Relaxed structures: amorphous Al47B34Si19 oxynitride with 5% N

A learned potential made each cell by melting and quenching, and DFT then relaxed it at 0 K.

A cell of the glass, with its volume free (Al18B13N3O56Si7), relaxed in r2SCAN+rVV10:
97
Lattice="10.3071 0 0 0 10.3071 0 0 0 10.3071" pbc="T T T"
O 0.029 1.413 0.068
O 1.916 2.624 0.118
B 0.901 7.304 0.192
O 8.823 9.563 0.32
B 7.445 10.035 0.283
Al 3.706 5.677 0.432
O 2.051 6.345 0.392
O 9.34 4.374 0.486
O 6.563 5.024 0.949
O 4.771 9.108 0.891
O 3.998 3.991 1.066
O 8.338 7.104 1.139
Al 10.287 2.878 1.216
Al 9.9 0.12 1.456
Al 5.116 0.629 1.493
O 0.431 7.445 1.63
O 6.894 10.262 1.633
Al 8.185 5.301 1.695
Al 5.55 3.952 1.94
O 4.057 6.584 1.87
O 1.239 0.088 1.992
O 9.14 1.678 2.083
O 5.909 2.211 2.085
Al 2.102 6.907 2.229
B 9.33 7.418 2.212
O 3.566 0.561 2.281
B 2.479 10.029 2.316
Al 4.561 8.146 2.443
O 0.685 3.754 2.485
Al 7.566 1.973 2.741
O 7.685 3.872 2.913
N 2.788 8.627 2.882
O 9.147 6.11 2.976
N 9.101 8.742 3.039
B 1.715 4.285 3.19
Al 7.341 9.364 3.163
O 1.834 5.656 3.364
O 5.917 8.431 3.437
O 2.672 3.463 3.714
O 5.473 4.462 3.682
O 7.287 0.681 3.966
B 6.917 4.207 4.131
B 2.384 8.711 4.294
Al 4.113 3.67 4.557
Si 9.855 8.66 4.633
O 1.137 9.065 4.634
Al 9.274 5.712 4.703
O 4.711 1.987 4.822
O 6.895 3.049 5.01
O 7.518 5.227 5.01
O 3.351 8.438 5.239
Al 6.386 1.326 5.307
O 9.771 7.217 5.299
O 4.946 10.188 5.441
B 4.069 0.982 5.509
O 10.071 4.479 5.601
B 4.528 8.884 5.735
O 9.071 9.642 5.671
O 3.689 4.015 6.233
O 3.054 1.119 6.324
Al 7.261 4.078 6.433
O 5.172 8.192 6.713
O 6.857 1.34 6.957
Al 2.648 2.67 6.988
Si 10.083 3.693 7.006
O 0.975 2.651 7.085
N 8.512 3.125 7.313
Si 9.293 9.585 7.303
B 8.121 1.736 7.389
O 5.938 4.664 7.428
O 3.573 6.209 7.454
O 0.579 9.361 7.548
Si 4.29 4.735 7.707
O 9.018 0.795 7.791
Si 4.131 7.669 7.857
O 3.028 8.811 8.007
O 8.521 8.434 8.086
O 0.091 4.715 8.279
O 3.537 3.331 8.424
Si 1.69 9.388 8.676
O 7.932 5.771 9.077
O 2.018 0.62 9.163
O 4.701 5.233 9.346
O 4.856 7.652 9.321
Al 6.454 4.807 9.415
Si 9.473 5.317 9.41
O 6.387 3.082 9.468
O 10.098 6.82 9.69
O 7.179 0.895 9.824
B 6.194 1.809 9.756
Al 8.458 7.91 9.756
B 1.31 1.5 9.926
O 1.329 8.577 10.022
O 6.775 8.801 9.984
Al 3.631 2.784 10.127
B 5.453 8.542 10.148
O 4.842 1.431 10.167

A cell of the glass, with its volume free (Al18B13N3O58Si8), relaxed in r2SCAN+rVV10:
100
Lattice="10.3498 0 0 0 10.3498 0 0 0 10.3498" pbc="T T T"
O 1.115 1.107 0.509
O 6.929 7.998 0.451
Al 10.314 9.936 0.519
O 4.298 8.353 0.696
O 9.283 8.326 0.814
O 3.452 0.619 1.049
B 7.866 1.417 0.967
Al 0.85 4.922 1.044
O 9.749 5.968 0.952
Al 2.481 7.837 1.064
O 2.033 3.484 1.153
O 6.777 4.861 1.245
O 9.008 0.577 1.34
B 2.112 0.455 1.368
O 2.01 6.187 1.424
O 1.501 9.443 1.437
B 9.795 7.166 1.574
Al 5.847 8.296 1.894
N 7.709 2.4 1.972
Si 7.116 3.896 2.483
O 6.517 9.756 2.583
O 1.877 1.06 2.819
Al 1.863 2.904 2.8
O 5.521 6.926 2.797
O 10.292 7.445 2.775
Al 8.996 1.424 2.991
O 0.8 4.795 3.016
O 2.674 7.77 2.998
Al 1.388 6.535 3.236
O 10.288 2.658 3.283
O 3.404 3.246 3.532
O 5.761 3.956 3.565
N 8.25 4.543 3.604
B 1.26 0.148 3.661
B 4.358 4.128 3.818
Si 9.846 4.151 3.839
B 6.945 9.909 3.84
O 10.234 0.259 3.907
B 3.025 8.754 3.901
O 7.663 0.837 4.188
Al 4.896 7.014 4.391
O 4.251 8.757 4.357
O 1.958 9.571 4.352
O 4.002 5.274 4.563
O 6.939 9.011 4.824
B 6.786 1.653 5.065
Al 7.156 4.48 5.101
O 1.224 6.559 5.05
O 6.303 6.13 5.191
O 5.601 1.054 5.27
B 9.87 10.234 5.298
O 10.242 4.283 5.391
O 9.617 8.948 5.501
O 7.235 2.804 5.555
Al 0.56 7.927 5.977
O 9.952 0.854 6.197
O 4.144 7.06 6.205
Si 0.584 5.321 6.43
Al 3.658 5.319 6.371
B 6.932 6.435 6.356
Al 6.766 9.178 6.524
Al 4.529 0.741 6.606
O 2.956 1.521 6.662
O 7.716 5.352 6.713
O 4.924 9.321 6.787
O 2.064 4.973 6.929
O 10.062 6.684 6.908
O 6.928 7.545 7.091
B 4.342 8.06 7.149
O 1.611 8.685 7.11
O 4.695 4.171 7.193
O 7.508 10.256 7.707
B 2.412 1.988 7.783
O 9.99 4.624 7.846
Al 9.991 0.935 7.917
Al 8.779 6.044 8.017
N 5.378 1.561 8.05
O 1.125 1.937 8.253
Si 4.758 3.083 8.391
O 4.168 7.758 8.428
O 8.957 2.157 8.589
Si 1.625 9.055 8.661
Si 6.524 0.596 8.821
O 3.116 2.749 8.814
O 2.806 10.147 8.89
Si 9.355 3.638 8.966
O 0.106 9.874 9.002
O 8.537 7.308 9.159
O 8.032 4.586 9.28
O 5.921 6.115 9.388
O 5.628 9.685 9.441
Al 5.468 7.766 9.601
O 5.518 3.596 9.715
O 1.725 7.915 9.776
Al 1.61 2.574 10.022
Si 6.531 4.814 10.017
O 0.142 3.707 10.135
Al 4.022 9.989 10.111
O 7.197 1.164 10.175
B 8.221 7.844 10.317

A cell of the glass, with its volume free (Al18B13N3O56Si7), relaxed in r2SCAN+rVV10:
97
Lattice="10.3387 0 0 0 10.3387 0 0 0 10.3387" pbc="T T T"
B 10.156 1.659 0.046
Si 1.285 9.553 0.068
Al 4.465 9.612 0.408
O 7.488 9.282 0.465
O 2.788 9.601 0.561
O 0.554 0.653 0.741
O 6.212 2.43 0.715
O 9.401 2.538 0.72
O 5.636 5.2 0.658
O 2.801 6.01 0.678
N 0.608 8.148 0.737
O 5.021 7.94 0.751
B 6.999 5.611 1.008
O 7.972 4.564 1.253
Al 4.402 6.371 1.325
O 5.626 0.125 1.494
Al 7.841 2.713 1.491
Al 2.608 4.3 1.462
B 5.472 1.508 1.564
Al 9.648 5.332 1.724
B 7.142 9.919 1.666
B 10.055 8.272 1.816
O 7.789 0.879 2.043
O 0.955 4.736 2.027
O 6.761 6.479 2.154
O 9.215 7.116 2.226
O 4.632 2.035 2.412
O 2.172 2.741 2.41
O 3.943 5.027 2.544
O 9.815 9.377 2.544
Al 0.541 0.413 2.597
O 7.156 9.026 2.814
Si 7.696 7.539 2.962
N 2.165 0.037 3.241
Al 3.185 1.555 3.25
Al 0.703 3.425 3.299
O 10.084 1.787 3.389
O 7.658 2.949 3.386
O 9.435 4.468 3.38
Al 8.368 1.287 3.661
B 4.119 5.365 3.889
B 8.306 4.01 3.998
B 2.312 9.205 4.017
O 4.05 6.732 4.066
O 1.404 8.102 4.085
O 7.757 7.091 4.499
O 1.541 3.698 4.82
O 4.407 4.477 4.836
O 3.703 1.662 5.014
N 3.418 9.173 4.979
O 7.857 0.575 5.084
O 7.944 4.574 5.183
Si 4.114 7.675 5.429
Si 0.439 7.914 5.389
O 9.727 9.123 5.36
O 10.001 6.45 5.478
Si 8.426 6.096 5.576
O 5.633 7.874 5.797
Si 3.227 0.266 5.869
Al 3.987 3.223 5.898
B 1.322 3.533 6.136
Si 8.701 10.095 6.172
O 1.712 0.569 6.27
O 0.149 3.301 6.715
O 3.337 6.9 6.653
O 1.247 7.983 6.764
O 9.586 0.833 7.021
O 2.539 3.576 6.954
O 7.76 6.333 7.092
Al 6.651 7.999 7.133
O 4.131 0.174 7.217
O 5.149 2.921 7.157
O 7.841 9.206 7.159
O 7.552 2.594 7.353
B 2.194 7.194 7.371
B 6.381 3.138 7.642
Al 9.262 2.549 7.684
Al 0.9 0.61 7.802
B 3.822 0.689 8.448
O 2.62 1.452 8.603
O 1.967 6.724 8.603
O 5.908 7.796 8.621
O 6.382 4.133 8.736
O 9.138 4.303 8.696
Al 7.699 5.395 8.653
Al 2.521 3.213 8.752
O 1.036 9.599 8.85
O 10.275 1.735 9.033
O 1.126 4.001 9.376
B 10.278 4.613 9.428
O 4.654 0.457 9.472
Al 5.33 3.718 10.15
O 7.512 6.374 10.146
Al 6.615 7.947 10.141
O 3.592 3.573 10.156
Al 1.392 6.702 10.217
O 10.185 5.695 10.305

A cell of the glass, with its volume free (Al18B13N3O56Si7), relaxed in r2SCAN+rVV10:
97
Lattice="10.5499 0 0 0 10.5499 0 0 0 10.5499" pbc="T T T"
B 4.558 1.119 0.004
N 7.375 0.537 0.191
O 9.479 3.408 0.326
O 10.232 5.983 0.453
Al 8.999 10.072 0.455
O 4.913 5.695 0.734
B 6.301 10.334 0.712
O 0.052 8.773 0.796
O 5.014 0.244 0.943
O 6.454 8.994 1.023
O 1.086 2.069 1.129
O 3.462 3.869 1.147
B 3.901 5.098 1.426
Al 9.839 4.651 1.535
B 0.926 8.689 1.9
Al 2.115 3.205 1.978
B 5.803 8.682 2.175
O 8.825 10.039 2.227
O 0.96 4.529 2.306
O 1.472 9.843 2.327
O 4.712 7.989 2.376
Al 1.047 0.916 2.538
O 1.192 7.492 2.476
O 8.648 4.917 2.695
O 3.432 5.685 2.688
O 8.327 7.51 2.838
Al 1.643 5.991 3.107
O 2.463 1.935 3.189
Si 8.173 9.052 3.275
O 6.452 9.228 3.347
O 6.303 5.892 3.442
Si 7.899 6.052 3.53
Al 4.765 6.594 3.48
O 0.024 1.222 3.893
O 4.157 0.18 4.14
Si 3.283 1.45 4.57
Al 5.105 9.388 4.588
O 1.359 5.816 4.808
O 8.529 9.292 4.818
O 4.535 7.677 4.903
O 8.394 6.13 5.048
O 3.98 2.8 5.078
Si 0.42 1.285 5.448
N 2.112 0.829 5.733
O 4.322 5.519 5.761
B 1.143 5.194 5.959
O 5.895 9.849 6.004
O 0.182 2.705 6.107
B 4.44 6.838 6.074
O 10.088 0.21 6.298
Si 9.196 9.46 6.261
Al 3.717 3.95 6.351
O 1.92 8.94 6.399
Al 9.172 6.478 6.497
B 2.454 10.161 6.474
O 9.994 8.073 6.62
O 2.018 4.404 6.686
O 10.477 5.271 6.724
O 4.489 7.405 7.274
Si 6.516 10.375 7.34
O 8.012 9.611 7.427
O 3.447 10.36 7.532
O 6.426 1.372 7.616
Al 0.303 3.618 7.575
O 7.836 6.778 7.662
O 4.009 2.82 7.801
Al 0.991 8.29 7.784
O 6.153 4.481 7.967
Al 2.99 1.413 8.316
Al 4.17 8.766 8.297
Al 5.782 2.824 8.378
O 9.61 2.832 8.606
Si 7.143 5.563 8.642
O 5.879 9.396 8.565
O 0.337 9.649 8.6
O 1.222 1.381 8.707
O 0.287 6.975 8.823
Al 7.273 8.17 8.827
O 2.521 8.208 8.876
B 0.386 0.299 9.099
O 8.521 4.876 9.143
O 1.106 3.97 9.245
B 8.754 3.522 9.535
O 7.465 2.85 9.646
N 6.462 6.708 9.67
Al 0.938 5.605 9.777
B 2.988 7.353 9.855
O 8.573 8.607 9.938
O 3.39 1.032 9.965
O 10.108 0.679 10.148
O 5.514 2.033 10.075
Al 0.254 2.436 10.076
O 4.328 7.694 10.056
B 6.942 1.767 10.258
Al 9.941 7.565 10.287
O 2.413 6.291 10.4
B 5.273 6.665 10.392

A cell of the glass, with its volume free (Al18B13N3O56Si7), relaxed in r2SCAN+rVV10:
97
Lattice="10.4873 0 0 0 10.4873 0 0 0 10.4873" pbc="T T T"
O 6.732 1.531 0.103
Al 0.595 1.234 0.225
O 6.223 4.196 0.209
B 7.088 7.658 0.176
O 6.11 8.694 0.191
Si 5.598 2.638 0.475
O 9.381 5.276 0.72
O 8.27 7.924 0.742
Al 8.307 1.548 0.792
N 0.467 2.935 0.856
O 3.926 9.566 0.923
O 0.751 7.048 1.328
O 1.014 0.057 1.53
Al 9.484 6.899 1.463
O 8.336 3.084 1.709
Al 5.339 8.966 1.777
O 9.006 0.495 1.97
Al 9.909 4.005 1.976
Al 2.675 10.047 2.018
O 5.513 2.848 2.08
B 1.345 6.256 2.25
Al 6.902 3.885 2.369
O 5.151 7.403 2.377
O 3.246 1.14 2.494
O 7.077 5.624 2.471
O 0.819 5.058 2.705
Si 10.274 0.023 2.796
O 2.475 6.718 2.912
B 2.857 2.148 3.127
O 5.703 10.066 3.114
O 9.257 6.863 3.225
O 10.255 8.951 3.161
Si 6.104 6.572 3.336
O 2.736 9.054 3.425
B 2.4 7.782 3.729
N 2.388 3.151 3.825
O 9.62 3.867 3.882
B 9.55 7.999 3.86
O 0.203 0.849 4.091
O 6.839 3.773 4.268
O 5.225 5.566 4.268
B 5.326 9.981 4.325
O 6.736 7.705 4.355
Al 0.853 4.126 4.465
B 5.542 4.274 4.588
B 3.211 3.901 4.749
Al 8.359 4.38 5.005
O 1.868 7.574 5.032
N 4.523 3.476 5.133
O 2.465 4.957 5.224
O 9.159 8.25 5.165
O 4.941 9.973 5.509
Si 7.774 7.457 5.595
Al 0.556 1.06 5.812
O 7.926 5.884 5.76
O 0.783 2.79 5.953
O 0.188 5.208 6.045
O 1.909 0.009 6.204
Al 1.631 6.177 6.222
Al 1.784 8.825 6.293
O 8.626 3.501 6.595
Al 4.81 2.928 6.803
O 7.238 8.193 6.933
Al 10.335 3.776 7.026
O 3.359 8.409 7.053
O 9.902 0.775 7.156
O 0.834 7.645 7.228
Al 4.188 10.096 7.188
O 4.327 1.354 7.279
O 6.369 3.358 7.327
B 7.603 3.782 7.571
O 2.892 6.141 7.697
B 6.907 9.207 7.783
O 3.455 3.543 7.853
B 3.367 7.465 8.077
O 5.59 9.396 8.151
B 10.413 7.816 8.291
O 7.826 10.055 8.32
Si 9.383 10.464 8.438
O 7.98 4.457 8.669
Si 3.452 4.89 8.731
O 10.27 9.126 8.719
Al 3.413 1.636 8.83
O 0.118 4.069 8.781
O 9.78 6.78 8.826
O 3.42 10.339 8.91
O 4.924 5.347 9.112
O 3.744 7.671 9.309
O 1.689 1.961 9.383
Al 9.266 5.266 9.462
Al 4.534 9.198 9.723
O 9.52 0.89 9.863
O 2.375 4.634 9.924
Si 1.199 3.5 9.952
B 6.001 5.324 9.963
O 6.792 6.445 10.083
O 4.262 2.347 10.163

A cell of the glass, with its volume free (Al18B13N3O58Si8), relaxed in r2SCAN+rVV10:
100
Lattice="10.6988 0 0 0 10.6988 0 0 0 10.6988" pbc="T T T"
Al 3.905 0.995 0.252
O 2.269 1.467 0.255
O 4.019 9.931 0.349
O 8.888 5.235 0.499
O 0.921 8.15 0.635
Al 8.123 3.708 0.829
O 0.755 5.276 0.815
Al 1.811 6.716 0.836
O 8.482 10.052 0.756
O 6.428 3.269 0.97
Al 8.074 6.674 1
N 4.031 4.551 1.48
O 4.961 7.884 1.55
O 4.514 1.657 1.767
Si 5.068 3.273 1.905
O 6.77 6.014 1.926
O 9.584 1.3 2.003
Al 4.128 9.305 1.992
Al 10.087 5.314 2.062
O 9.325 3.587 2.184
Si 8.848 10.61 2.203
O 9.233 6.913 2.347
O 2.482 6.755 2.463
B 10.086 2.45 2.56
Si 5.815 7.064 2.632
O 7.398 0.119 2.957
Al 3.583 5.407 3.092
O 6.929 8.385 3.108
N 2.687 9.156 3.063
B 6.556 9.762 3.092
O 5.256 10.165 3.09
O 0.515 2.56 3.229
O 9.533 9.637 3.322
B 2.329 7.828 3.398
O 5.298 3.069 3.482
Al 4.861 1.297 3.635
O 0.24 5.287 3.7
O 4.864 6.419 3.735
Al 8.797 7.966 3.735
B 2.404 10.221 3.976
O 2.66 4.435 4.213
O 3.328 0.52 4.314
Al 0.888 3.657 4.543
O 1.912 7.38 4.609
O 1.204 10.206 4.636
Si 0.553 6.506 4.844
O 10.073 7.547 4.819
O 9.176 1.256 5.156
Al 9.406 10.228 5.162
O 7.67 6.465 5.314
O 8.07 9.023 5.269
O 5.399 1.397 5.366
B 3.033 3.733 5.43
O 6.968 4.128 5.556
O 10.129 3.406 5.704
O 1.991 2.932 5.764
Al 5.69 3.068 6.013
O 4.198 3.916 6.023
B 7.681 5.173 5.974
B 1.05 10.317 6.003
Al 4.08 0.354 6.082
B 9.477 2.203 6.086
O 0.721 5.661 6.19
Si 7.674 7.795 6.305
O 4.711 9.487 6.361
O 10.544 10.063 6.501
O 2.195 0.008 6.676
O 6.235 7.819 6.942
Al 10.179 4.755 6.953
O 8.503 5.115 7.061
B 5.223 8.682 7.317
O 9.192 2.089 7.421
O 8.819 7.834 7.429
B 2.42 0.926 7.726
N 3.787 1.242 7.709
O 5.818 2.682 7.874
B 4.776 1.907 8.393
O 1.375 1.357 8.47
B 9.225 8.563 8.48
O 10.527 4.34 8.631
O 4.882 8.632 8.628
Al 9.44 2.915 8.891
O 10.427 8.227 9.029
O 8.465 9.548 9.111
O 2.209 9.058 9.247
Al 6.176 3.291 9.637
O 5.238 4.766 9.726
O 4.949 1.882 9.806
O 7.972 3.099 9.827
O 2.591 4.307 9.815
Al 3.736 8.509 9.841
Si 1.002 1.222 10.043
Si 0.788 9.003 9.971
Al 0.895 4.205 10.053
O 10.692 2.538 10.241
O 0.265 10.521 10.317
B 8.2 9.19 10.415
Si 3.864 5.055 10.506
O 3.297 6.703 10.478
O 7.728 7.961 10.671
